Relaxed structures from a DFT study of these cases:
- bulk polar (Pca21) Hf0.5Zr0.5O2; ordered alloy, stress-free
- bulk bcc W; stress-free
- a shorted capacitor of polar (Pca21) Hf0.5Zr0.5O2 (001) between W(110) electrodes; 8 cation planes thick, ordered alloy, bcc W strained to fit the film, abrupt single-domain model

They can include metastable forms, forms that only their symmetry keeps from distorting, and reference structures, such as a clean host or a free molecule. Many lattices were held, and may come from another functional. Learned potentials proposed many of the starting structures, and made any amorphous part.

A periodic stack of film and electrode (3 H, 24 Hf, 96 O, 55 W and 24 Zr atoms), relaxed in r2SCAN+rVV10 with its third lattice vector free:
202
Lattice="5.2453 0 0 0.0046 15.1053 0 2.5481 7.2657 31.8138" pbc="T T T"
Hf 5.103 10.029 0.058
O 0.761 6.615 0.583
O 3.386 11.002 0.626
O 3.379 0.941 0.652
O 0.761 1.554 0.745
O 3.446 5.976 0.766
O 0.819 11.622 0.797
O 1.407 8.984 1.088
O 4.013 13.608 1.131
O 4.007 3.528 1.172
O 1.362 4.037 1.171
O 4.04 8.616 1.18
O 1.375 14.097 1.153
Hf 5.405 7.604 2.438
Hf 5.411 2.608 2.475
Zr 2.792 4.924 2.506
Zr 2.759 10.019 2.455
Hf 5.412 12.71 2.476
Zr 2.781 15.057 2.453
O 1.924 6.66 3.121
O 4.536 10.998 3.15
O 4.551 0.92 3.184
O 1.929 1.643 3.179
O 4.562 5.946 3.205
O 1.911 11.703 3.2
O 3.866 3.572 3.734
O 1.216 3.981 3.731
O 3.831 8.631 3.69
O 1.183 9.004 3.661
O 3.848 13.667 3.704
O 1.214 14.067 3.717
Zr 2.45 2.595 5.026
Hf 5.076 4.937 5.016
Zr 2.455 7.632 4.979
Hf 5.069 9.984 4.969
Zr 2.452 12.681 5.012
Hf 5.071 15.017 5.001
O 0.675 1.613 5.7
O 3.303 5.911 5.658
O 0.684 6.649 5.678
O 3.317 10.956 5.658
O 0.679 11.683 5.694
O 3.314 15.982 5.683
O 4.027 8.608 6.227
O 1.383 9.017 6.215
O 4.02 3.569 6.266
O 1.375 3.977 6.262
O 4.026 13.642 6.257
O 1.377 14.054 6.261
Hf 5.409 2.607 7.537
Zr 2.787 4.954 7.535
Hf 5.411 7.652 7.503
Zr 2.786 9.997 7.512
Hf 5.417 12.686 7.53
Zr 2.794 15.02 7.545
O 4.564 5.939 8.197
O 1.933 6.686 8.167
O 4.561 10.977 8.201
O 1.936 11.721 8.187
O 4.566 16.004 8.225
O 1.942 16.752 8.185
O 3.862 3.575 8.787
O 1.219 3.985 8.786
O 3.86 8.615 8.758
O 1.214 9.026 8.757
O 3.869 13.641 8.797
O 1.224 14.058 8.804
Hf 5.067 4.935 10.045
Zr 2.45 7.638 10.033
Hf 5.069 9.985 10.033
Zr 2.449 2.593 10.063
Zr 2.445 12.68 10.075
Hf 5.069 15.002 10.072
O 3.295 5.903 10.691
O 5.911 6.66 10.698
O 3.293 10.938 10.686
O 5.913 11.697 10.734
O 3.296 15.961 10.711
O 5.911 16.732 10.713
O 4.014 3.563 11.311
O 1.365 3.981 11.31
O 4.01 8.607 11.286
O 1.37 9.017 11.283
O 4.011 13.627 11.338
O 1.366 14.058 11.352
Hf 5.403 7.642 12.531
Zr 2.79 4.94 12.57
Zr 2.776 9.998 12.56
Hf 5.424 12.686 12.6
Zr 2.81 15.027 12.614
Hf 5.42 17.701 12.57
O 4.571 5.922 13.218
O 1.928 6.681 13.176
O 4.585 10.935 13.198
O 1.96 11.745 13.213
O 4.613 15.955 13.215
O 1.974 16.788 13.173
O 3.875 3.551 13.832
O 1.223 3.992 13.846
O 3.859 8.588 13.815
O 1.217 9.009 13.806
O 3.901 13.615 13.885
O 1.254 14.074 13.916
Hf 5.039 9.934 15.04
Hf 5.039 4.934 15.082
Zr 2.426 7.583 15.057
Zr 2.431 12.706 15.143
Hf 5.063 15.006 15.14
Zr 2.426 17.747 15.098
O 3.239 5.84 15.644
O 3.275 15.976 15.6
O 3.311 10.939 15.658
O 5.908 11.686 15.68
O 5.914 16.754 15.65
O 5.88 6.638 15.76
O 6.545 8.941 16.329
O 6.523 4.043 16.422
O 3.907 8.601 16.368
O 3.929 13.706 16.429
O 3.98 18.634 16.387
O 6.542 14.001 16.56
Zr 2.659 9.996 17.543
Hf 5.365 7.661 17.574
Hf 5.223 12.525 17.554
Zr 2.781 15.19 17.584
Hf 5.449 17.702 17.568
Zr 2.826 4.819 17.666
O 2.159 17.119 17.917
O 4.778 15.828 17.965
O 4.041 6.318 18.144
O 6.036 10.722 18.072
O 3.354 11.843 18.097
O 6.677 6.268 18.474
H 4.198 9.179 18.539
H 4.68 19.264 18.556
H 1.539 13.709 18.972
W 2.132 17.334 20.03
W 6.069 10.425 20.079
W 4.91 15.894 20.069
W 6.852 4.942 20.214
W 4.082 6.324 20.238
W 6.595 7.688 20.182
W 3.696 9.029 20.225
W 3.25 11.81 20.158
W 4.473 18.661 20.216
W 5.566 13.184 20.326
W 2.632 14.557 20.33
W 5.511 5.637 22.389
W 2.662 6.995 22.381
W 5.081 8.379 22.383
W 2.196 9.752 22.372
W 4.582 11.108 22.379
W 6.963 12.462 22.409
W 4.087 13.878 22.423
W 6.46 15.29 22.394
W 3.599 16.629 22.376
W 5.987 17.972 22.354
W 3.107 19.347 22.386
W 4.093 6.307 24.596
W 6.484 7.685 24.594
W 3.619 9.055 24.578
W 5.999 10.427 24.578
W 3.141 11.81 24.58
W 5.515 13.185 24.6
W 2.65 14.558 24.601
W 5.046 15.936 24.587
W 2.194 17.309 24.587
W 4.574 18.677 24.597
W 6.952 20.042 24.601
W 2.648 6.998 26.834
W 5.026 8.358 26.783
W 2.197 9.741 26.766
W 4.569 11.111 26.771
W 6.935 12.503 26.809
W 4.084 13.882 26.826
W 6.467 15.215 26.839
W 3.605 16.592 26.792
W 5.99 17.974 26.799
W 3.144 19.383 26.833
W 5.524 20.74 26.83
W 6.438 7.769 28.931
W 5.959 10.338 28.858
W 3.191 11.843 28.869
W 7.493 17.32 28.93
W 4.664 18.621 28.869
W 3.517 9.051 29.041
W 5.006 15.793 29.032
W 4.081 21.52 29.03
W 5.53 13.089 29.056
W 2.575 14.41 29.073
W 6.958 19.946 29.085
O 3.904 17.255 30.285
O 6.743 15.994 30.39
O 5.899 21.477 30.4
O 3.232 10.62 30.559
O 5.833 11.505 30.581
O 3.124 20.653 30.644
Hf 7.586 12.177 31.737
Zr 4.974 19.936 31.731
Zr 4.954 9.88 31.752
Zr 5.081 14.801 31.804
Hf 7.612 22.316 31.776

A periodic stack of film and electrode (3 H, 24 Hf, 96 O, 55 W and 24 Zr atoms), relaxed in r2SCAN+rVV10 with its third lattice vector free:
202
Lattice="5.2453 0 0 0.0046 15.1053 0 -1.8061 6.8796 31.83" pbc="T T T"
Hf 5.129 15.036 0.013
O 3.386 5.981 0.608
O 0.784 11.638 0.629
O 3.453 0.969 0.723
O 0.767 6.586 0.713
O 0.803 1.532 0.826
O 3.429 11.044 0.756
O 4.035 3.56 1.132
O 1.391 4.008 1.122
O 1.444 14.05 1.124
O 4.028 8.584 1.15
O 1.374 9.063 1.166
O 4.075 13.637 1.184
Zr 2.779 4.986 2.43
Hf 0.16 2.628 2.48
Hf 0.174 7.649 2.468
Zr 2.801 9.997 2.492
Hf 0.184 12.652 2.454
Zr 2.797 15.07 2.481
O 4.544 0.949 3.219
O 1.917 1.639 3.212
O 4.553 5.965 3.16
O 1.935 6.686 3.157
O 4.573 10.992 3.204
O 1.938 11.703 3.155
O 3.84 3.616 3.696
O 1.209 4.006 3.696
O 3.871 8.623 3.718
O 1.221 9.025 3.723
O 3.856 13.67 3.707
O 1.204 14.05 3.689
Zr 2.46 2.618 5.01
Hf -0.17 4.962 4.985
Zr 2.458 7.648 5.013
Hf -0.158 9.985 5.014
Zr 2.467 12.683 5
Hf -0.159 15.026 4.996
O 0.691 1.624 5.706
O 3.32 5.933 5.668
O 0.686 6.664 5.691
O 3.321 10.959 5.67
O 0.696 11.691 5.695
O 3.328 16.003 5.683
O 4.035 3.591 6.245
O 1.385 4 6.243
O 4.038 13.651 6.249
O 1.395 14.059 6.239
O 4.031 8.617 6.264
O 1.389 9.026 6.265
Hf 0.174 2.63 7.52
Zr 2.795 4.974 7.53
Hf 0.18 7.665 7.536
Zr 2.803 10.002 7.542
Hf 0.18 12.693 7.522
Zr 2.801 15.041 7.527
O 4.572 5.957 8.212
O 1.945 6.701 8.193
O 4.576 10.985 8.216
O 1.95 11.731 8.183
O 4.572 16.027 8.214
O 1.947 16.769 8.184
O 3.871 3.597 8.777
O 1.225 4.005 8.777
O 3.879 8.624 8.798
O 1.234 9.038 8.804
O 3.875 13.66 8.778
O 1.23 14.07 8.775
Zr 2.46 2.619 10.047
Hf -0.164 4.966 10.049
Hf -0.162 15.024 10.041
Zr 2.459 7.659 10.078
Hf -0.166 9.986 10.068
Zr 2.464 12.68 10.054
O 3.304 5.918 10.697
O 0.679 6.683 10.735
O 3.306 10.945 10.706
O 0.676 11.714 10.71
O 3.312 15.99 10.699
O 0.682 16.746 10.713
O 4.023 3.588 11.308
O 1.384 4.001 11.301
O 4.026 8.611 11.338
O 4.03 13.651 11.306
O 1.383 14.067 11.304
O 1.379 9.041 11.351
Hf 0.182 17.733 12.547
Zr 2.8 4.978 12.578
Hf 0.195 7.668 12.6
Zr 2.82 10.009 12.609
Hf 0.183 12.686 12.563
Zr 2.806 15.028 12.566
O -0.631 5.911 13.198
O 1.985 6.736 13.203
O -0.622 10.938 13.207
O 1.984 11.773 13.166
O -0.657 16.009 13.217
O 1.953 16.774 13.187
O 3.891 3.568 13.848
O 1.245 3.998 13.824
O 3.886 13.64 13.83
O 1.235 14.083 13.838
O 3.916 8.598 13.878
O 1.271 9.058 13.917
Hf -0.173 4.928 15.056
Zr 2.464 7.673 15.133
Hf -0.173 9.998 15.122
Zr 2.424 12.726 15.085
Hf -0.192 15.027 15.075
Zr 2.455 17.669 15.066
O 3.318 5.903 15.624
O 3.269 10.95 15.584
O 0.664 11.746 15.63
O 3.253 15.924 15.645
O 0.665 6.7 15.654
O 0.645 16.739 15.74
O 3.959 3.614 16.428
O 1.358 3.906 16.35
O 3.959 8.695 16.426
O 3.996 13.616 16.386
O 1.287 14.132 16.412
O 1.321 8.981 16.568
Hf 0.043 7.538 17.541
Zr 2.714 4.961 17.581
Zr 2.776 10.165 17.561
Hf 0.193 12.714 17.578
Hf 0.145 17.755 17.566
Zr 2.85 14.859 17.658
O -0.476 10.832 17.938
O 2.146 12.094 17.899
O 0.789 5.709 18.017
O 3.371 6.838 18.048
O 4.14 16.31 18.096
O 1.504 16.388 18.489
W 0.753 5.386 20.018
W -0.323 10.815 19.995
W 2.155 12.305 19.994
W 3.232 6.841 20.057
W 1.354 17.797 20.146
W -0.763 13.651 20.174
W 1.566 15.012 20.166
W 4.095 16.407 20.15
W 3.688 19.149 20.185
W 0.29 8.18 20.34
W 2.618 9.525 20.321
W 3.591 11.602 22.339
W 0.723 12.93 22.3
W 3.097 14.322 22.324
W 0.26 15.719 22.326
W 2.65 17.081 22.331
W -0.182 18.474 22.332
W 2.19 19.852 22.321
W -0.686 6.088 22.366
W 1.696 7.433 22.386
W -1.177 8.852 22.396
W 1.209 10.266 22.382
W -0.682 13.654 24.537
W 1.692 15.01 24.518
W -1.163 16.402 24.527
W 1.22 17.773 24.537
W 3.599 19.131 24.543
W 0.742 5.404 24.555
W 3.131 6.78 24.573
W 0.258 8.161 24.581
W 2.628 9.539 24.586
W -0.232 10.907 24.561
W 2.17 12.286 24.554
W 0.727 12.947 26.748
W 3.144 14.339 26.728
W 0.277 15.718 26.721
W 2.642 17.068 26.739
W -0.704 6.079 26.751
W 1.686 7.47 26.781
W -1.199 8.872 26.809
W 1.201 10.223 26.803
W 3.583 11.593 26.807
W -0.197 18.463 26.757
W 2.187 19.811 26.79
W 1.659 14.962 28.839
W -1.072 16.43 28.812
W 0.257 8.159 28.867
W 2.139 12.353 28.897
W -1.598 19.031 28.943
W 0.7 20.491 28.907
W 3.038 6.817 28.983
W -0.206 11.011 29.01
W -0.724 13.693 28.992
W 1.316 17.722 29.03
W 2.64 9.441 29.097
H 2.676 13.661 30.084
H 2.329 18.563 30.338
O -0.91 20.453 30.341
O 1.571 10.963 30.389
H 0.001 7.768 30.609
O -1.214 10.187 30.619
O -1.053 15.328 30.567
O 1.554 16.163 30.561
O 1.825 21.029 30.558
Zr 0.612 9.407 31.74
Hf 3.271 11.823 31.796
Zr 0.603 14.551 31.758
Hf 3.252 16.852 31.774
Zr 0.724 19.546 31.794
